Relaxed structures: amorphous La41Zr30Ta29 oxide

A learned potential made each cell by melting and quenching, and DFT then relaxed it at 0 K.

A cell of the glass, with its volume free (La14O66Ta10Zr10), relaxed in r2SCAN+rVV10:
100
Lattice="11.1068 0 0 0 11.1068 0 0 0 11.1068" pbc="T T T"
O 1.794 3.444 0.051
O 0.63 8.095 0.123
O 11.076 5.368 0.247
Zr 0.086 10.166 0.221
O 8.405 2.739 0.444
La 5.399 5.361 0.546
O 3.976 8.206 0.503
O 4.749 10.886 0.699
La 2.728 1.094 0.775
O 4.601 2.817 0.889
O 9.14 7.699 0.883
Ta 8.231 9.978 1.169
O 7.733 5.35 1.268
Zr 2.253 8.092 1.568
O 1.749 9.997 1.561
O 7.251 0.358 1.666
O 10.663 3.333 1.707
Zr 1.355 4.57 1.791
Ta 8.806 3.896 1.87
O 9.988 10.268 1.977
O 3.384 4.989 2.139
O 5.941 7.049 2.248
O 1.074 6.584 2.282
La 5.208 9.387 2.541
O 2.198 2.681 2.615
Zr 8.015 6.986 2.574
Ta 4.189 3.206 2.766
O 7.56 9.046 2.771
O 5.825 4.113 2.857
O 9.446 5.437 3.149
O 4.457 1.343 3.19
O 3.383 7.779 3.319
O 8.504 2.971 3.436
La 11.063 2.175 3.776
O 0.827 4.56 3.9
Zr 11.076 6.518 3.996
O 9.516 7.86 4.017
La 4.884 6.04 4.099
O 3.648 10.072 4.146
O 1.263 0.306 4.173
La 7.009 1.202 4.179
O 7.199 6.443 4.503
La 10.643 9.963 4.602
O 9.328 0.841 4.828
O 3.946 3.737 4.847
O 1.056 8.084 4.803
Zr 3.208 0.788 4.856
O 6.408 10.181 5.32
O 6.696 3.295 5.405
La 8.462 4.728 5.48
Zr 3.054 8.678 5.452
O 5.072 1.388 5.67
La 7.681 8.334 5.826
O 10.352 3.056 5.905
O 4.677 7.615 5.905
O 10.751 6.032 6.021
O 2.128 1.838 6.215
La 1.539 4.135 6.236
Ta 5.145 3.187 6.552
O 3.719 10.582 6.631
O 7.61 1.011 6.697
O 2.203 6.477 6.739
Ta 9.34 1.67 6.83
O 10.047 8.697 6.809
O 10.607 0.163 6.913
Ta 0.498 7.495 7.094
O 1.698 9.041 7.059
Zr 5.786 0.005 7.153
O 5.988 4.827 7.286
O 3.553 3.983 7.61
O 7.701 6.692 7.615
O 8.522 3.628 7.711
O 7.476 9.642 7.9
La 1.849 0.184 8.05
O 5.597 2.045 7.969
La 4.294 6.401 8.048
Zr 9.574 10.169 8.496
O 1.044 3.477 8.565
O 9.453 1.282 8.737
Ta 7.513 4.949 8.719
O 0.247 6.892 8.826
O 5.081 8.468 8.863
Zr 7.201 8.109 9.295
O 0.237 9.983 9.26
O 5.55 10.973 9.253
Ta 2.716 3.591 9.459
O 9.21 8.251 9.452
O 3.336 1.848 9.595
O 6.292 6.347 9.705
O 9.024 5.497 9.778
O 6.539 3.866 9.927
O 3.567 5.222 10.001
O 2.838 10.237 9.962
La 10.493 2.922 10.276
Ta 4.54 9.668 10.304
La 6.266 1.679 10.599
Ta 10.285 6.895 10.562
O 9.138 10.53 10.634
O 0.573 0.96 10.984
O 6.773 9.117 11.095

A cell of the glass, with its volume free (La14O66Ta10Zr10), relaxed in r2SCAN+rVV10:
100
Lattice="11.2418 0 0 0 11.2418 0 0 0 11.2418" pbc="T T T"
O 5.16 2.001 0.023
La 1.075 8.571 0.042
O 1.309 3.254 0.374
Ta 5.42 3.833 0.527
O 5.616 8.632 0.513
La 2.655 1.175 0.727
O 4.453 10.742 0.823
O 8.239 0.032 1.032
Ta 10.086 0.23 1.148
O 7.606 3.213 1.068
O 3.114 8.213 1.205
O 1.476 5.722 1.254
O 3.566 3.998 1.371
O 6.271 5.33 1.359
Zr 6.74 7.263 1.621
O 8.334 8.382 1.644
O 0.956 11.061 1.668
O 9.068 5.341 1.786
La 6.32 0.915 2
La 11.128 4.101 2.242
Ta 4.377 9.306 2.2
O 0.511 8.433 2.306
O 10.392 1.794 2.473
O 5.623 3.205 2.513
O 3.651 1.518 2.802
Zr 7.586 4.19 2.969
La 2.543 6.782 3.049
O 5.14 7.733 3.024
O 10.089 10.644 3.168
La 9.69 7.58 3.313
Ta 3.783 3.433 3.374
O 2.808 9.642 3.361
Ta 0.78 10.091 3.397
O 5.393 10.479 3.359
O 7.384 6.322 3.506
O 1.899 3.613 3.681
O 0.296 6.019 3.766
O 7.5 1.709 3.913
O 9.298 3.691 3.937
O 4.298 5.244 3.97
Zr 9.415 1.324 4.187
O 1.234 0.151 4.748
O 6.626 4.252 4.836
O 0.155 8.784 4.773
La 3.783 0.061 4.987
O 4.102 2.643 5.113
Zr 5.977 6.252 5.088
O 2.398 7.286 5.425
Zr 0.54 6.526 5.723
O 9.701 6.841 5.716
O 7.175 8.001 5.735
O 10.438 2.163 5.752
La 1.446 2.677 5.882
Zr 6.025 2.658 6.017
O 9.146 11.212 5.993
La 9.238 4.28 6.296
O 4.48 9.392 6.28
O 5.75 0.701 6.386
O 0.453 4.711 6.501
O 4.653 6.552 6.716
O 7.18 5.649 6.772
O 7.91 2.405 6.9
La 11.074 9.662 6.85
O 2.766 1.169 7.039
Zr 3.319 8.08 7.086
La 6.721 9.986 7.064
Ta 8.325 7.252 7.185
Ta 9.471 1.21 7.479
O 0.733 7.38 7.619
O 2.069 9.768 7.637
O 5.416 3.355 7.729
O 9.101 8.92 7.807
O 11.202 0.48 8.005
O 9.376 5.911 8.179
O 10.087 2.928 8.258
O 7.005 7.713 8.496
Ta 2.453 0.166 8.585
O 8.27 0.432 8.678
La 5.647 5.788 8.717
O 4.314 0.156 9.044
La 6.287 1.707 9.147
Zr 0.018 6.089 9.093
O 4.202 8.242 9.094
O 1.361 4.331 9.314
O 6.319 10.169 9.616
O 1.763 1.534 9.703
Zr 0.07 2.765 9.866
O 6.672 4.046 10.139
O 1.868 6.564 10.12
O 10.478 7.442 10.257
Ta 4.63 9.665 10.276
O 2.614 10.229 10.304
La 8.451 8.916 10.407
O 10.263 4.515 10.533
O 4.198 4.851 10.471
O 7.577 6.694 10.916
Ta 2.299 4.889 11.001
O 10.326 1.584 11.099
Zr 8.387 4.876 11.166
O 10.408 10.056 11.168

A cell of the glass, with its volume free (La14O66Ta10Zr10), relaxed in r2SCAN+rVV10:
100
Lattice="11.0688 0 0 0 11.0688 0 0 0 11.0688" pbc="T T T"
O 7.231 8.926 0.036
O 8.881 3.152 0.119
Zr 1.772 10.11 0.114
Zr 5.625 10.331 0.087
Zr 9.279 10.321 0.136
O 9.307 5.622 0.174
O 2.114 7.855 0.17
La 6.375 2.715 0.477
Zr 0.184 6.576 0.51
Ta 2.889 4.504 0.702
La 6.526 6.609 0.732
O 4.708 8.176 0.711
O 10.372 8.394 0.696
O 0.18 0.053 0.9
O 4.253 5.711 1.215
O 5.506 0.543 1.483
O 2.573 3.028 1.764
Ta 9.15 4.164 1.787
O 1.808 5.781 1.795
O 10.805 3.144 2.041
Zr 3.143 7.489 2.007
O 2.879 9.615 2.066
O 8.934 10.45 2.133
O 7.39 4.957 2.169
O 10.275 5.885 2.249
O 7.945 2.538 2.378
O 5.337 3.148 2.781
La 9.303 8.231 2.868
O 1.246 7.823 2.979
La 0.011 0.858 3.122
O 5.369 9.462 3.1
La 7.16 0.505 3.239
O 2.436 0.755 3.329
Zr 3.626 2.46 3.517
O 7.259 7.317 3.681
Ta 3.701 10.324 3.719
Zr 6.948 3.824 4
O 9.117 4.169 3.969
La 0.505 4.95 3.977
O 4.216 7.26 3.991
O 4.814 0.796 4.087
O 2.924 4.381 4.138
O 10.686 9.663 4.296
O 9.431 1.241 4.631
O 10.354 7.068 4.664
Ta 6.092 8.455 4.684
Ta 0.861 8.199 4.781
O 2.342 9.485 4.845
O 7.505 9.727 4.888
O 6.901 2.082 5.008
O 5.519 4.964 4.997
Ta 3.782 5.7 5.151
O 0.613 2.69 5.308
O 1.904 6.559 5.35
O 3.318 2.17 5.581
O 4.677 9.759 5.559
Zr 9.45 3.015 5.856
La 8.559 6.291 5.982
O 7.782 4.152 6.198
La 9.491 10.592 6.185
O 10.535 4.801 6.311
O 6.267 7.487 6.323
O 0.925 0.167 6.519
La 5.467 0.955 6.462
Ta 1.763 1.814 6.568
O 0.646 8.468 6.836
O 3.625 5.342 6.984
O 9.233 8.287 7.163
O 9.47 1.633 7.301
La 2.792 9.51 7.261
O 3.241 0.656 7.727
O 7.34 10.917 7.67
O 4.774 2.716 7.913
La 1.209 5.228 7.98
La 5.756 4.788 8.07
O 1.835 2.818 8.211
O 7.927 6.071 8.346
La 7.125 8.436 8.475
Ta 10.703 8.447 8.526
O 2.645 7.412 8.619
O 4.873 9.121 8.619
Zr 8.201 1.198 8.897
O 7.452 3.003 8.85
O 10.447 3.923 8.998
Ta 3.63 1.87 9.254
O 0.919 9.622 9.34
O 10.915 6.8 9.353
O 9.251 9.326 9.372
Zr 8.686 4.618 9.563
O 5.334 6.774 9.572
O 9.902 0.756 9.894
O 5.12 0.983 9.931
Ta 3.913 7.979 9.866
O 2.233 1.049 10.399
O 3.862 3.525 10.359
O 6.671 4.752 10.473
O 3.618 9.931 10.451
La 0.228 2.418 10.61
O 1.428 4.872 10.56
O 7.506 0.389 10.732

A cell of the glass, with its volume free (La14O68Ta10Zr11), relaxed in r2SCAN+rVV10:
103
Lattice="11.5028 0 0 0 11.5028 0 0 0 11.5028" pbc="T T T"
O 6.15 6.676 0.035
Zr 4.837 2.135 0.318
O 6.923 9.156 0.343
O 0.632 1.944 0.428
O 2.382 9.933 0.504
O 11.241 10.817 0.556
La 9.836 5.075 0.66
O 4.244 4.105 0.795
Zr 1.521 0.146 1.148
O 9.309 2.696 1.07
Ta 5.172 8.327 1.061
O 8.685 7.012 1.294
O 3.62 7.169 1.27
O 3.136 1.606 1.415
La 1.87 3.838 1.361
O 7.243 4.553 1.533
Zr 5.516 5.371 1.747
La 6.835 11.148 1.673
O 5.848 1.824 2.106
O 4.801 9.751 2.2
O 11.284 4.454 2.26
O 6.03 7.293 2.503
O 8.372 0.709 3.144
La 7.894 3.051 3.116
O 7.908 9.631 3.177
O 1.906 11.348 3.19
La 2.558 8.42 3.314
O 2.781 3.57 3.498
O 1.818 6.209 3.501
La 3.957 1.67 3.676
O 5.114 4.989 3.734
La 8.051 7.27 3.688
O 10.666 10.747 3.95
O 8.561 5.044 4.172
Ta 8.88 10.793 4.276
La 11.223 5.15 4.395
O 10.425 7.274 4.577
Zr 3.241 5.317 4.662
O 0.936 9.121 4.836
O 6.411 2.547 4.905
Zr 0.98 11.256 5.034
O 3.578 7.473 5.062
O 2.409 1.481 5.542
O 8.866 9.101 5.607
O 5.106 0.309 5.722
O 11.322 1.294 5.716
O 8.189 0.336 5.788
O 1.692 4.44 5.883
Ta 10.877 8.52 5.931
La 6.546 4.805 6.115
O 6.65 7.24 6.148
Ta 6.591 1.337 6.347
O 10.519 3.774 6.255
O 4.227 5.365 6.511
Zr 0.95 2.719 6.581
O 11.089 10.358 6.62
O 2.323 10.69 6.673
O 7.908 2.989 7.1
Zr 3.634 0.748 7.194
La 4.186 7.666 7.232
O 0.696 7.918 7.209
O 5.146 2.343 7.323
O 8.515 5.636 7.29
Ta 7.811 8.243 7.253
O 6.758 9.745 7.283
La 9.791 0.778 7.617
O 9.757 7.991 7.624
Ta 9.571 4.245 7.837
O 2.252 2.022 8.134
Zr 1.119 9.752 8.07
O 7.18 0.959 8.264
O 11.301 2.59 8.352
O 6.003 4.679 8.489
La 3.555 4.285 8.597
O 10.892 5.356 8.558
O 4.501 11.203 8.638
O 9.136 10.569 8.927
Zr 6.568 2.907 9.02
O 3.247 6.497 9.008
O 2.765 9.228 9.031
O 7.346 8.035 9.141
O 0.287 11.316 9.061
Zr 10.552 7.138 9.483
La 6.807 10.481 9.533
O 8.793 3.272 9.574
O 0.155 8.935 9.795
O 4.705 2.697 9.889
Ta 0.904 1.923 9.96
O 10.399 1.201 10.21
O 1.684 3.589 10.261
O 8.912 6.169 10.26
Ta 10.405 10.432 10.415
Zr 3.627 10.608 10.417
O 2.285 0.654 10.53
La 2.277 7.564 10.752
O 9.419 8.747 10.771
O 4.595 8.838 10.768
Ta 8.809 1.863 11.049
O 6.911 2.182 11.014
O 0.146 6.424 11.026
Ta 7.839 7.521 11.152
O 5.185 0.08 11.326
O 8.495 11.476 11.356

A cell of the glass, with its volume free (La14O66Ta10Zr10), relaxed in r2SCAN+rVV10:
100
Lattice="11.2206 0 0 0 11.2206 0 0 0 11.2206" pbc="T T T"
O 10.617 3.854 0.436
O 0.957 1.346 0.465
O 2.598 4.446 0.486
O 6.187 0.703 0.62
Ta 7.818 10.99 0.699
O 0.578 8.778 0.829
Zr 1.591 10.598 0.772
O 9.373 0.826 1.101
La 2.488 6.811 1.073
O 3.31 9.072 1.078
Ta 4.456 3.978 1.161
Ta 9.954 5.414 1.19
O 8.756 9.243 1.34
O 8.331 6.649 1.376
O 4.57 5.81 1.804
La 1.159 2.936 1.98
O 0.192 6.069 2.089
O 6.048 3.46 2.234
O 5.801 9.596 2.388
O 2.672 11.15 2.436
O 0.145 10.856 2.589
O 7.648 0.009 2.713
O 3.497 3.149 2.733
O 9.002 4.687 2.71
La 6.725 5.676 2.943
La 10.695 8.464 2.937
Zr 3.914 9.483 3.039
La 5.761 1.435 3.175
O 10.399 2.436 3.15
Zr 9.627 0.571 3.258
O 2.864 7.748 3.288
Zr 7.129 9.492 3.97
O 9.169 9.845 4.217
O 7.667 7.513 4.317
Zr 1.518 11.115 4.261
O 8.06 1.923 4.412
O 1.775 2.062 4.418
Zr 9.343 3.611 4.448
O 2.487 5.187 4.571
O 0.922 9.249 4.585
O 5.159 5.601 4.707
O 5.038 8.566 4.73
O 3.555 10.79 4.665
Ta 3.075 3.382 4.783
Zr 3.716 6.931 4.887
O 10.843 0.51 5.057
O 4.814 2.649 5.087
O 11.065 4.127 5.236
O 10.272 7.242 5.244
O 6.597 10.991 5.222
O 7.901 5.035 5.299
Ta 8.605 6.854 5.945
Zr 7.838 1.131 6.408
La 10.691 9.546 6.423
O 9.33 2.687 6.504
O 2.648 7.327 6.538
La 0.435 2.119 6.621
O 2.56 3.418 6.63
La 5.683 4.378 6.573
La 0.674 5.759 6.639
La 4.723 10.357 6.708
O 1.528 10.991 6.853
O 8.326 8.415 6.96
O 9.517 5.717 7.288
O 7.173 2.814 7.443
O 9.108 11.115 7.355
O 6.572 0.366 7.848
O 4.772 6.417 7.786
Ta 8.841 3.971 7.996
O 0.355 7.89 7.965
O 7.219 5.306 8.229
O 3.786 0.83 8.288
O 10.696 3.637 8.415
O 5.953 9.175 8.386
O 2.165 5.528 8.511
Ta 3.071 7.192 8.476
O 3.167 9.249 8.459
Zr 7.739 9.956 8.602
Ta 2.185 11.123 8.709
O 4.892 4.018 8.79
O 1.19 1.57 8.878
La 2.722 3.359 9.403
Ta 5.779 5.744 9.491
O 9.299 8.85 9.623
La 6.245 2.086 9.703
O 8.416 3.274 9.701
O 0.608 10.313 9.78
Zr 0.13 8.329 9.892
O 8.236 0.387 10.055
O 4.354 7.001 10.118
O 1.964 7.538 10.117
O 7.055 7.01 10.238
La 10.302 1.779 10.293
La 4.724 9.434 10.514
O 2.985 11.018 10.543
O 7.104 9.492 10.755
O 10.093 6.786 10.896
O 4.303 2.592 11.053
O 5.881 4.685 11.052
Ta 8.403 7.933 11.122

A cell of the glass, with its volume free (La14O66Ta10Zr10), relaxed in r2SCAN+rVV10:
100
Lattice="11.2244 0 0 0 11.2244 0 0 0 11.2244" pbc="T T T"
La 6.948 10.889 0.022
O 1.702 11.056 0.184
O 6.449 4.809 0.322
La 7.534 7.119 0.376
O 10.612 1.292 0.525
La 4.13 2.124 0.582
La 1.36 8.731 0.811
O 1.79 2.496 0.951
O 9.114 5.347 1.174
O 10.586 7.749 1.342
O 0.679 5.258 1.548
O 5.075 0.182 1.602
Ta 0.782 0.795 1.719
O 3.398 4.348 1.666
O 3.202 7.618 1.673
O 5.828 8.163 1.869
O 8.227 10.665 1.942
Zr 7.737 4.09 2.066
O 6.064 2.967 2.214
O 11.196 10.343 2.21
Ta 1.522 3.798 2.377
O 2.455 0.139 2.581
Zr 9.456 9.315 2.601
O 8.99 2.694 2.758
Zr 10.298 6.215 2.754
O 8.492 7.483 2.861
O 6.372 5.468 2.984
O 0.536 2.216 3.084
Ta 4.5 7.914 3.091
Ta 4.262 0.17 3.328
Zr 4.719 4.216 3.313
O 4.018 2.093 3.373
La 7.86 0.812 3.832
O 8.768 5.105 3.793
O 0.117 4.679 3.883
O 3.916 6.269 3.917
O 3.645 9.433 3.945
O 2.508 4.009 4.036
O 0.057 7.427 4.084
O 5.89 10.872 4.205
Ta 7.382 6.501 4.437
O 6.021 7.861 4.513
O 9.048 9.926 4.455
Zr 9.843 3.402 4.558
O 7.664 2.831 5.024
La 1.757 6.057 5.108
O 3.651 0.559 5.335
O 4.686 3.868 5.263
O 9.851 1.515 5.396
Zr 3.131 2.499 5.43
O 0.836 10.631 5.426
O 8.571 7.465 5.576
O 6.827 5.521 5.906
Zr 2.731 10.01 5.932
La 10.614 8.763 6.029
La 6.939 9.442 6.105
O 1.321 2.523 6.409
O 9.345 4.053 6.444
O 1.981 8.157 6.428
O 7.319 0.603 6.586
Zr 0.089 0.85 6.78
Ta 8.168 2.348 6.797
O 4.535 9.718 7.051
O 3.853 2.709 7.318
La 4.965 5.053 7.3
O 2.233 5.388 7.343
O 2.14 11.141 7.53
O 6.226 7.734 7.648
O 10.505 10.483 7.643
La 8.531 6.234 7.664
O 11.112 6.963 7.845
O 9.689 1.911 7.903
O 8.716 8.791 7.916
La 5.167 0.888 8.036
O 6.754 2.873 7.973
Zr 1.813 7.201 8.336
O 3.9 6.853 8.641
La 2.02 3.175 8.691
Ta 4.963 8.547 8.747
O 6.688 5.208 8.87
O 0.609 1.144 9.056
O 2.884 9.206 9.305
Ta 9.586 9.724 9.309
O 5.83 10.217 9.285
Ta 1.914 10.926 9.467
O 8.87 0.202 9.722
O 3.287 1.021 9.686
O 11.217 3.674 9.748
O 8.91 6.581 9.85
O 4.43 3.958 9.896
O 0.221 9.492 9.866
Zr 10.028 2.038 9.967
Ta 6.571 3.688 9.988
O 6.005 1.789 10.331
O 1.726 6.724 10.347
O 5.494 7.811 10.449
O 8.37 3.184 10.468
La 10.757 5.722 10.624
O 8.546 9.125 10.829
La 3.988 6.091 11.052
